Relaxed structures from a DFT study of one Pt atom on free-standing monolayer 1H-MoS2 with two S vacancies, one in each face and as close as they can be, at 6% biaxial tension

They can include metastable forms and reference structures, such as a clean host or a free molecule. Learned potentials proposed many of the starting structures, and made any amorphous part.

A slab (Mo27PtS52), relaxed in r2SCAN+rVV10:
80
Lattice="15.1323 8.7367 0 -15.1323 8.7367 0 0 0 17" pbc="T T F"
S -5.084 2.934 7.027
S 5.091 2.941 7.008
S -1.747 3.022 6.993
S 1.742 3.048 6.967
S -6.731 5.826 7.006
S 0 5.847 7.012
S 6.732 5.836 6.994
S 10.067 5.811 7.012
S -3.394 5.878 6.997
S 3.396 5.894 6.987
S -11.651 8.729 7.004
S -8.345 8.727 6.995
S -5.05 8.729 6.995
S -1.69 8.722 6.995
S 1.685 8.731 6.994
S 5.046 8.743 6.995
S 8.344 8.734 6.997
S 11.641 8.736 6.993
S -6.72 11.646 6.994
S -3.408 11.582 6.988
S -0.003 11.591 7.009
S 3.401 11.597 6.995
S 6.72 11.65 7.006
S -1.77 14.437 6.967
S 1.746 14.459 7.005
S 5.067 14.546 7.021
Mo -2.062 1.189 8.536
Mo 2.021 1.221 8.479
Mo 0.008 3.924 8.506
Mo 6.752 3.901 8.497
Mo -3.413 3.98 8.515
Mo 3.419 3.987 8.491
Mo -11.726 6.768 8.521
Mo -8.383 6.797 8.511
Mo -5.061 6.815 8.51
Mo -1.698 6.812 8.504
Mo 1.699 6.818 8.5
Mo 5.061 6.822 8.502
Mo 8.382 6.798 8.504
Mo -9.983 9.712 8.497
Mo -6.703 9.708 8.504
Mo -3.379 9.676 8.503
Mo -0.004 9.673 8.497
Mo 3.372 9.685 8.505
Mo 6.699 9.71 8.51
Mo 9.977 9.699 8.514
Mo -1.745 12.515 8.492
Mo 1.729 12.523 8.497
Mo -5.057 12.59 8.5
Mo 5.053 12.596 8.511
Mo 8.382 12.632 8.514
Mo -0.048 15.109 8.479
Mo -3.396 15.502 8.506
Pt 0.022 17.458 8.975
S -5.087 2.935 10.007
S 5.089 2.945 9.989
S -1.739 3.042 10.033
S 1.764 3.034 10.02
S -6.73 5.83 10.018
S 0.005 5.85 9.993
S 6.73 5.831 10.008
S -3.391 5.885 10.022
S 3.395 5.885 10.01
S -8.352 8.74 10.016
S -5.049 8.736 10.017
S -1.686 8.727 10.008
S 1.681 8.73 10.007
S 5.041 8.738 10.017
S 8.339 8.728 10.022
S 11.627 8.719 10.033
S -11.653 8.758 10.004
S -6.722 11.65 10.007
S -3.401 11.588 10.01
S -0.008 11.591 9.99
S 3.387 11.596 10.016
S 6.717 11.647 10.018
S -1.748 14.425 10.02
S 1.72 14.446 10.004
S -5.065 14.542 9.993
S 5.069 14.545 10.006

A slab (Mo27PtS52), relaxed in r2SCAN+rVV10:
80
Lattice="15.1323 8.7367 0 -15.1323 8.7367 0 0 0 17" pbc="T T F"
S -5.076 2.937 7.015
S 5.074 2.93 7.014
S 1.737 3.02 6.986
S -1.752 3.055 6.969
S -6.724 5.828 6.996
S 6.718 5.822 6.996
S 10.051 5.804 7.01
S -3.391 5.903 6.988
S -0.003 5.853 7.014
S 3.382 5.885 6.991
S -11.648 8.731 6.985
S -8.345 8.724 6.991
S -5.047 8.744 6.992
S -1.684 8.744 6.996
S 1.685 8.737 6.997
S 5.049 8.731 6.992
S 8.345 8.724 6.99
S 11.642 8.727 6.994
S -6.731 11.644 6.996
S -3.404 11.603 6.99
S 0.005 11.609 7.015
S 3.416 11.585 6.988
S 6.73 11.643 6.996
S 1.769 14.429 6.969
S -1.753 14.457 6.995
S 5.067 14.545 7.014
Mo -2.053 1.24 8.5
Mo 2.05 1.182 8.5
Mo -6.743 3.894 8.5
Mo -0.013 3.918 8.5
Mo 6.738 3.891 8.5
Mo -3.41 4.006 8.5
Mo 3.403 3.98 8.5
Mo -8.377 6.793 8.5
Mo -5.059 6.826 8.5
Mo -1.697 6.829 8.5
Mo 1.694 6.822 8.5
Mo 5.053 6.812 8.5
Mo 8.371 6.79 8.5
Mo 11.716 6.765 8.5
Pt 15.094 8.716 8.5
Mo -9.984 9.694 8.5
Mo -6.706 9.707 8.5
Mo -3.377 9.692 8.5
Mo 0.001 9.688 8.5
Mo 3.381 9.68 8.5
Mo 6.705 9.703 8.5
Mo 9.983 9.695 8.499
Mo -1.744 12.536 8.5
Mo 1.764 12.518 8.5
Mo -5.067 12.592 8.5
Mo 5.065 12.589 8.5
Mo 0.048 15.077 8.5
Mo 3.386 15.503 8.5
S -5.076 2.937 9.984
S 5.074 2.93 9.986
S 1.737 3.021 10.015
S -1.753 3.054 10.031
S -6.724 5.828 10.003
S 6.718 5.823 10.004
S 10.051 5.804 9.99
S -3.391 5.903 10.011
S -0.004 5.853 9.986
S 3.382 5.885 10.009
S -11.648 8.731 10.015
S -8.345 8.724 10.009
S -5.046 8.744 10.008
S -1.684 8.744 10.004
S 1.685 8.737 10.003
S 5.049 8.731 10.008
S 8.345 8.724 10.009
S 11.642 8.727 10.005
S -6.731 11.644 10.004
S -3.404 11.603 10.009
S 0.005 11.609 9.985
S 3.416 11.585 10.012
S 6.73 11.643 10.003
S 1.768 14.429 10.031
S -1.753 14.457 10.005
S 5.067 14.545 9.986
